Relaxed structures: P-62m SrAs(10-10) on I-42d CuGaSe2(101)

2 cells of SrAs(10-10) on 3 of CuGaSe2(101), with [1-21-3] along [1-3-1]; the film is strained by +1.6% and −0.9% in the plane and −0.3% along its normal. The learned potential PET-MAD placed the film on the substrate, for up to three pairs of terminations. DFT then relaxed up to 6 Å on each side of the interface, with the rest of the substrate held and the rest of the film rigid, and the same atoms of each slab alone.

The interface (48 As, 30 Cu, 30 Ga, 60 Se and 48 Sr atoms), relaxed in r2SCAN+rVV10:
216
Lattice="8.3915 6.1885 0 -8.3915 6.1885 0 0 0 67.2" pbc="T T F"
Se -6.977 5.305 7.583
Se -1.382 5.305 7.583
Se 4.212 5.305 7.583
Se 1.314 2.914 8.595
Se -1.483 9.103 8.595
Se 4.111 9.103 8.595
Ga -5.987 7.027 8.772
Ga -0.393 7.027 8.772
Ga 5.201 7.027 8.772
Ga -2.809 4.657 9.368
Ga 2.785 4.657 9.368
Ga -0.012 10.845 9.368
Se -4.11 6.612 10.147
Se 1.484 6.612 10.147
Se 7.079 6.612 10.147
Cu 0.112 2.336 10.588
Cu -2.685 8.524 10.588
Cu 2.91 8.524 10.588
Se -1.396 4.105 11.285
Se 4.198 4.105 11.285
Se 1.401 10.294 11.285
Cu -5.627 5.978 11.901
Cu -0.032 5.978 11.901
Cu 5.562 5.978 11.901
Se 1.394 1.666 12.519
Se -1.404 7.855 12.519
Se 4.191 7.855 12.519
Ga -2.797 3.527 13.16
Ga 2.797 3.527 13.16
Ga 0 9.715 13.16
Se -4.217 5.39 13.784
Se 1.377 5.39 13.784
Se 6.971 5.39 13.784
Ga 0 1.065 14.408
Ga -2.797 7.253 14.408
Ga 2.797 7.253 14.408
Se -1.399 2.938 15.05
Se -4.196 9.126 15.05
Se 1.399 9.126 15.05
Cu -5.594 4.791 15.655
Cu 0 4.791 15.655
Cu 5.594 4.791 15.655
Se -6.971 6.654 16.279
Se -1.377 6.654 16.279
Se 4.217 6.654 16.279
Cu -2.797 2.329 16.903
Cu 2.797 2.329 16.903
Cu 0 8.518 16.903
Se -4.196 4.183 17.507
Se 1.399 4.183 17.507
Se -1.399 10.371 17.507
Ga -2.797 6.055 18.15
Ga 2.797 6.055 18.15
Ga 0 12.244 18.15
Se -1.42 1.73 18.774
Se -4.217 7.919 18.774
Se 1.377 7.919 18.774
Ga 0 3.593 19.398
Ga -2.797 9.782 19.398
Ga 2.797 9.782 19.398
Se -6.993 5.466 20.041
Se -1.399 5.466 20.041
Se 4.196 5.466 20.041
Cu -5.594 7.32 20.645
Cu 0 7.32 20.645
Cu 5.594 7.32 20.645
Se 1.42 2.994 21.269
Se -1.377 9.183 21.269
Se 4.217 9.183 21.269
Cu -2.797 4.858 21.893
Cu 2.797 4.858 21.893
Cu 0 11.046 21.893
Se -4.196 6.711 22.497
Se 1.399 6.711 22.497
Se 6.993 6.711 22.497
Ga 0 2.396 23.14
Ga -2.797 8.584 23.14
Ga 2.797 8.584 23.14
Se -1.42 4.259 23.764
Se 4.174 4.259 23.764
Se 1.377 10.447 23.764
Ga -5.594 6.122 24.388
Ga 0 6.122 24.388
Ga 5.594 6.122 24.388
Se 1.399 1.806 25.031
Se -1.399 7.995 25.031
Se 4.196 7.995 25.031
Cu -2.797 3.66 25.636
Cu 2.797 3.66 25.636
Cu 0 9.848 25.636
Se -4.174 5.523 26.259
Se 1.42 5.523 26.259
Se 7.014 5.523 26.259
Cu -2.844 7.404 26.825
Cu 0.009 1.183 26.915
Cu 2.931 7.299 26.98
Se 1.484 9.216 27.325
Se -1.435 3.016 27.489
Se -4.162 9.26 27.498
Ga 0.017 4.828 28.094
Ga -5.687 4.962 28.084
Ga 5.573 5.034 28.151
Se -1.419 6.719 28.611
Se -7.049 6.806 28.885
Se 4.166 6.787 28.969
Ga 0.003 8.638 29.109
Ga -2.843 2.537 29.412
Ga 2.953 2.366 29.459
Se 1.592 4.328 29.871
Se -1.205 10.647 29.92
Se -4.391 4.349 30.029
Cu -3.085 6.372 30.178
Cu -2.583 9.044 30.724
Se 1.147 8.01 30.998
Cu -7.343 5.811 31.079
Se -1.743 2.748 31.506
Se -4.283 7.847 31.551
Cu 1.616 5.827 31.664
Cu 2.26 9.929 31.749
Cu 0.545 3.356 31.777
As -6.671 5.526 33.345
Sr -0.623 7.514 33.432
Sr 4.417 4.198 33.54
Sr -3.629 4.264 33.508
Sr -0.792 1.097 33.667
As 1.634 2.966 33.814
As 1.693 5.484 33.907
As 2.03 9.325 34.067
As -2.488 6.137 35.804
As -2.501 8.637 35.803
As 5.866 6.039 35.898
Sr -5.435 7.28 35.869
As -2.5 2.368 35.962
Sr 3.009 7.343 36.031
Sr 0.081 10.453 36.008
Sr -0.007 4.248 36.076
Sr -3.828 4.232 38.154
Sr 4.564 4.232 38.154
As 1.673 2.952 38.308
As -6.682 5.513 38.309
As 1.71 5.513 38.309
As 1.673 9.14 38.308
Sr -1.018 1.139 38.456
Sr -1.019 7.327 38.456
Sr -5.213 7.328 40.541
Sr 3.178 7.328 40.541
As -2.522 2.951 40.688
As -2.485 5.512 40.684
As 5.907 5.512 40.684
As -2.522 9.139 40.688
Sr 0.368 4.231 40.84
Sr 0.368 10.419 40.84
Sr -1.27 1.143 43.066
As 1.699 2.386 43.063
Sr -4.093 4.237 43.064
Sr 4.299 4.237 43.064
As -6.712 6.077 43.064
As 1.68 6.077 43.064
Sr -1.27 7.331 43.066
As 1.699 8.574 43.063
Sr 0.368 4.232 45.288
Sr 0.368 10.42 45.288
As -2.522 2.952 45.442
As -2.486 5.513 45.443
As 5.906 5.513 45.443
As -2.522 9.14 45.442
Sr -5.214 7.327 45.59
Sr 3.177 7.327 45.59
Sr -1.017 1.14 47.675
Sr -1.017 7.328 47.675
As 1.674 2.951 47.822
As -6.681 5.512 47.818
As 1.711 5.512 47.818
As 1.674 9.139 47.822
Sr -3.828 4.231 47.973
Sr 4.564 4.231 47.973
As -2.497 2.386 50.196
Sr 0.103 4.237 50.198
As -2.516 6.077 50.197
As 5.875 6.077 50.197
Sr -5.466 7.331 50.199
Sr 2.925 7.331 50.199
As -2.497 8.574 50.196
Sr 0.103 10.426 50.198
Sr -3.828 4.232 52.421
Sr 4.564 4.232 52.421
As 1.673 2.952 52.575
As -6.682 5.513 52.576
As 1.71 5.513 52.576
As 1.673 9.14 52.575
Sr -1.018 1.139 52.723
Sr -1.019 7.327 52.723
Sr -5.213 7.328 54.808
Sr 3.178 7.328 54.808
As -2.522 2.951 54.955
As -2.485 5.512 54.951
As 5.907 5.512 54.951
As -2.522 9.139 54.955
Sr 0.368 4.231 55.106
Sr 0.368 10.419 55.106
Sr -1.296 1.143 57.325
Sr -4.123 4.24 57.254
Sr 4.268 4.24 57.254
Sr -1.296 7.331 57.325
As 1.671 2.397 57.423
As -6.721 6.073 57.426
As 1.67 6.073 57.426
As 1.671 8.585 57.423
Sr 0.163 4.233 59.473
Sr 0.163 10.422 59.473
As -2.542 2.995 59.6
As -2.539 5.487 59.593
As 5.852 5.487 59.593
As -2.542 9.183 59.6
Sr -4.869 7.332 59.689
Sr 3.522 7.332 59.689

The strained slab of P-62m SrAs(10-10) alone (48 As and 48 Sr atoms), relaxed in r2SCAN+rVV10:
96
Lattice="8.3915 6.1885 0 -8.3915 6.1885 0 0 0 40.32" pbc="T T F"
Sr -0.722 1.179 7.11
As -6.789 5.526 7.146
As 1.603 5.526 7.146
Sr -0.722 7.367 7.11
As 1.604 3.019 7.153
As 1.604 9.207 7.153
Sr -4.121 4.273 7.359
Sr 4.27 4.273 7.359
As -2.573 2.426 9.373
As -2.572 6.117 9.374
As 5.819 6.117 9.374
As -2.573 8.614 9.373
Sr 0.048 4.274 9.512
Sr -5.568 7.365 9.451
Sr 2.823 7.365 9.451
Sr 0.048 10.463 9.512
Sr -3.883 4.266 11.685
Sr 4.508 4.266 11.685
As 1.618 2.985 11.839
As -6.737 5.547 11.84
As 1.654 5.547 11.84
As 1.618 9.174 11.839
Sr -1.074 1.173 11.987
Sr -1.074 7.361 11.987
Sr -5.269 7.362 14.072
Sr 3.123 7.362 14.072
As -2.577 2.985 14.219
As -2.54 5.546 14.215
As 5.851 5.546 14.215
As -2.577 9.173 14.219
Sr 0.312 4.264 14.37
Sr 0.312 10.453 14.37
Sr -1.326 1.176 16.596
As 1.643 2.42 16.593
Sr -4.148 4.271 16.595
Sr 4.243 4.271 16.595
As -6.768 6.111 16.595
As 1.624 6.111 16.595
Sr -1.326 7.365 16.596
As 1.643 8.608 16.593
Sr 0.313 4.266 18.818
Sr 0.313 10.454 18.818
As -2.578 2.985 18.972
As -2.542 5.547 18.973
As 5.85 5.547 18.973
As -2.578 9.174 18.972
Sr -5.27 7.361 19.12
Sr 3.122 7.361 19.12
Sr -1.073 1.173 21.205
Sr -1.073 7.362 21.205
As -6.736 5.546 21.348
As 1.655 5.546 21.348
As 1.618 2.985 21.352
As 1.618 9.173 21.352
Sr -3.883 4.264 21.504
Sr 4.508 4.264 21.504
As -2.553 2.42 23.727
Sr 0.048 4.271 23.728
As -2.572 6.111 23.728
As 5.82 6.111 23.728
Sr -5.522 7.365 23.73
Sr 2.87 7.365 23.73
As -2.553 8.608 23.727
Sr 0.048 10.459 23.728
Sr -3.883 4.266 25.952
Sr 4.508 4.266 25.952
As 1.618 2.985 26.106
As -6.737 5.547 26.106
As 1.654 5.547 26.106
As 1.618 9.174 26.106
Sr -1.074 1.173 26.253
Sr -1.074 7.361 26.253
Sr -5.269 7.362 28.338
Sr 3.123 7.362 28.338
As -2.577 2.985 28.486
As -2.54 5.546 28.482
As 5.851 5.546 28.482
As -2.577 9.173 28.486
Sr 0.312 4.264 28.637
Sr 0.312 10.453 28.637
Sr -4.179 4.273 30.784
Sr 4.213 4.273 30.784
Sr -1.352 1.176 30.855
Sr -1.352 7.365 30.855
As 1.615 2.43 30.954
As -6.777 6.107 30.957
As 1.615 6.107 30.957
As 1.615 8.619 30.954
Sr 0.107 4.267 33.004
Sr 0.107 10.456 33.004
As -2.597 3.029 33.131
As -2.595 5.521 33.124
As 5.797 5.521 33.124
As -2.597 9.217 33.131
Sr -4.925 7.366 33.22
Sr 3.467 7.366 33.22

The interface (48 As, 30 Cu, 30 Ga, 60 Se and 48 Sr atoms), relaxed in r2SCAN+rVV10:
216
Lattice="8.3915 6.1885 0 -8.3915 6.1885 0 0 0 67.2" pbc="T T F"
Se -1.78 1.667 7.486
Se -4.577 7.855 7.486
Se 1.018 7.855 7.486
Cu -0.081 0.382 8.177
Cu -2.878 6.571 8.177
Cu 2.717 6.571 8.177
Cu -0.322 2.949 8.772
Cu -3.119 9.137 8.772
Cu 2.475 9.137 8.772
Se -6.889 5.226 9.069
Se -1.294 5.226 9.069
Se 4.3 5.226 9.069
Ga -5.51 7.199 9.578
Ga 0.085 7.199 9.578
Ga 5.679 7.199 9.578
Se 1.42 2.841 10.322
Se -1.377 9.029 10.322
Se 4.217 9.029 10.322
Ga -2.793 4.752 10.919
Ga 2.802 4.752 10.919
Ga 0.004 10.941 10.919
Se -4.199 6.607 11.558
Se 1.395 6.607 11.558
Se 6.989 6.607 11.558
Cu -0.005 2.265 12.161
Cu -2.803 8.454 12.161
Cu 2.792 8.454 12.161
Se -1.377 4.126 12.785
Se 4.217 4.126 12.785
Se 1.42 10.314 12.785
Cu -5.594 5.989 13.408
Cu 0 5.989 13.408
Cu 5.594 5.989 13.408
Se 1.399 1.654 14.013
Se -1.399 7.842 14.013
Se 4.196 7.842 14.013
Ga -2.797 3.527 14.656
Ga 2.797 3.527 14.656
Ga 0 9.715 14.656
Se -4.217 5.39 15.28
Se 1.377 5.39 15.28
Se 6.971 5.39 15.28
Ga 0 1.065 15.903
Ga -2.797 7.253 15.903
Ga 2.797 7.253 15.903
Se -1.399 2.938 16.547
Se -4.196 9.126 16.547
Se 1.399 9.126 16.547
Cu -5.594 4.791 17.151
Cu 0 4.791 17.151
Cu 5.594 4.791 17.151
Se -6.971 6.654 17.775
Se -1.377 6.654 17.775
Se 4.217 6.654 17.775
Cu -2.797 2.329 18.399
Cu 2.797 2.329 18.399
Cu 0 8.518 18.399
Se -4.196 4.183 19.003
Se 1.399 4.183 19.003
Se -1.399 10.371 19.003
Ga -2.797 6.055 19.646
Ga 2.797 6.055 19.646
Ga 0 12.244 19.646
Se -1.42 1.73 20.27
Se -4.217 7.919 20.27
Se 1.377 7.919 20.27
Ga 0 3.593 20.894
Ga -2.797 9.782 20.894
Ga 2.797 9.782 20.894
Se -6.993 5.466 21.537
Se -1.399 5.466 21.537
Se 4.196 5.466 21.537
Cu -5.594 7.32 22.141
Cu 0 7.32 22.141
Cu 5.594 7.32 22.141
Se 1.42 2.994 22.765
Se -1.377 9.183 22.765
Se 4.217 9.183 22.765
Cu -2.797 4.858 23.389
Cu 2.797 4.858 23.389
Cu 0 11.046 23.389
Se -4.196 6.711 23.993
Se 1.399 6.711 23.993
Se 6.993 6.711 23.993
Ga 0 2.396 24.636
Ga -2.797 8.584 24.636
Ga 2.797 8.584 24.636
Se -1.42 4.259 25.26
Se 4.174 4.259 25.26
Se 1.377 10.447 25.26
Ga -5.594 6.122 25.884
Ga 0 6.122 25.884
Ga 5.594 6.122 25.884
Se 1.386 1.799 26.539
Se 4.196 8.003 26.491
Se -1.421 7.967 26.57
Cu -2.883 3.704 27.056
Cu -0.005 9.819 27.105
Cu 2.833 3.619 27.172
Se 7.021 5.492 27.72
Se 1.468 5.554 27.679
Se -4.183 5.539 27.815
Cu 2.759 7.444 28.319
Cu -0.076 1.235 28.386
Cu -2.747 7.36 28.505
Se -1.437 3.155 28.883
Se 1.412 9.281 28.968
Se -4.249 9.138 29.084
Ga 5.483 4.895 29.501
Ga -0.001 4.975 29.482
Ga -5.564 4.924 29.735
Se 4.388 6.933 29.991
Se -7.068 6.766 30.248
Se -1.388 6.779 30.457
Ga 0.051 8.71 30.861
Ga -1.915 2.019 30.992
Ga 2.68 2.431 31.049
Se 1.465 4.498 31.251
Se -1.451 10.596 31.373
Se -4.182 4.265 31.697
Sr 3.971 7.153 32.828
As 1.162 8.366 32.983
Sr 0.124 0.214 33.122
As 2.465 10.378 33.394
Sr -0.139 5.61 33.455
As -5.366 8.181 33.454
Sr -2.453 9.104 33.782
As 3.118 4.363 34.193
Sr -4.291 5.821 35.829
As 6.976 7.219 35.769
Sr 1.228 2.842 36.023
As -1.423 7.093 36.025
Sr 1.156 8.934 36.021
As -1.157 10.911 35.975
As -1.414 4.594 36.052
Sr 4.345 5.773 36.405
Sr -2.679 2.762 38.212
Sr -2.679 8.95 38.212
As 2.859 4.043 38.367
As -5.569 7.67 38.367
As 2.822 7.67 38.367
As 2.859 10.232 38.367
Sr 0.13 5.858 38.514
Sr 0.13 12.046 38.514
Sr -4.064 5.858 40.599
Sr 4.327 5.858 40.599
As -1.373 1.481 40.746
As -1.336 4.043 40.742
As -1.373 7.67 40.746
As -1.336 10.231 40.742
Sr 1.517 2.761 40.898
Sr 1.517 8.949 40.898
Sr -2.944 2.767 43.123
As -5.563 4.607 43.122
As 2.828 4.607 43.122
Sr -0.122 5.861 43.124
As -5.544 7.104 43.121
As 2.848 7.104 43.121
Sr -2.944 8.956 43.123
Sr -0.122 12.05 43.124
Sr 1.517 2.762 45.346
Sr 1.517 8.95 45.346
As -1.373 1.482 45.5
As -1.337 4.043 45.5
As -1.374 7.67 45.5
As -1.337 10.232 45.5
Sr -4.065 5.858 45.648
Sr 4.326 5.858 45.648
Sr 0.131 5.858 47.733
Sr 0.131 12.047 47.733
As 2.86 4.043 47.876
As -5.569 7.67 47.88
As 2.823 7.67 47.88
As 2.86 10.231 47.876
Sr -2.679 2.761 48.031
Sr -2.679 8.949 48.031
Sr 1.252 2.767 50.256
As -1.367 4.607 50.255
Sr -4.317 5.861 50.257
Sr 4.074 5.861 50.257
As -1.348 7.104 50.254
As 7.043 7.104 50.254
Sr 1.252 8.956 50.256
As -1.367 10.796 50.255
Sr -2.679 2.762 52.479
Sr -2.679 8.95 52.479
As 2.859 4.043 52.634
As -5.569 7.67 52.633
As 2.822 7.67 52.633
As 2.859 10.232 52.634
Sr 0.13 5.858 52.781
Sr 0.13 12.046 52.781
Sr -4.064 5.858 54.866
Sr 4.327 5.858 54.866
As -1.373 1.481 55.013
As -1.336 4.043 55.009
As -1.373 7.67 55.013
As -1.336 10.231 55.009
Sr 1.517 2.761 55.164
Sr 1.517 8.949 55.164
Sr -2.974 2.77 57.312
Sr -2.974 8.958 57.312
Sr -0.147 5.861 57.383
Sr -0.147 12.05 57.383
As -5.572 4.603 57.484
As 2.819 4.603 57.484
As -5.572 7.115 57.481
As 2.82 7.115 57.481
Sr 1.311 2.764 59.531
Sr 1.311 8.952 59.531
As -1.393 1.525 59.658
As -1.391 4.017 59.651
Sr -3.721 5.863 59.747
Sr 4.671 5.863 59.747
As -1.393 7.713 59.658
As -1.39 10.206 59.651
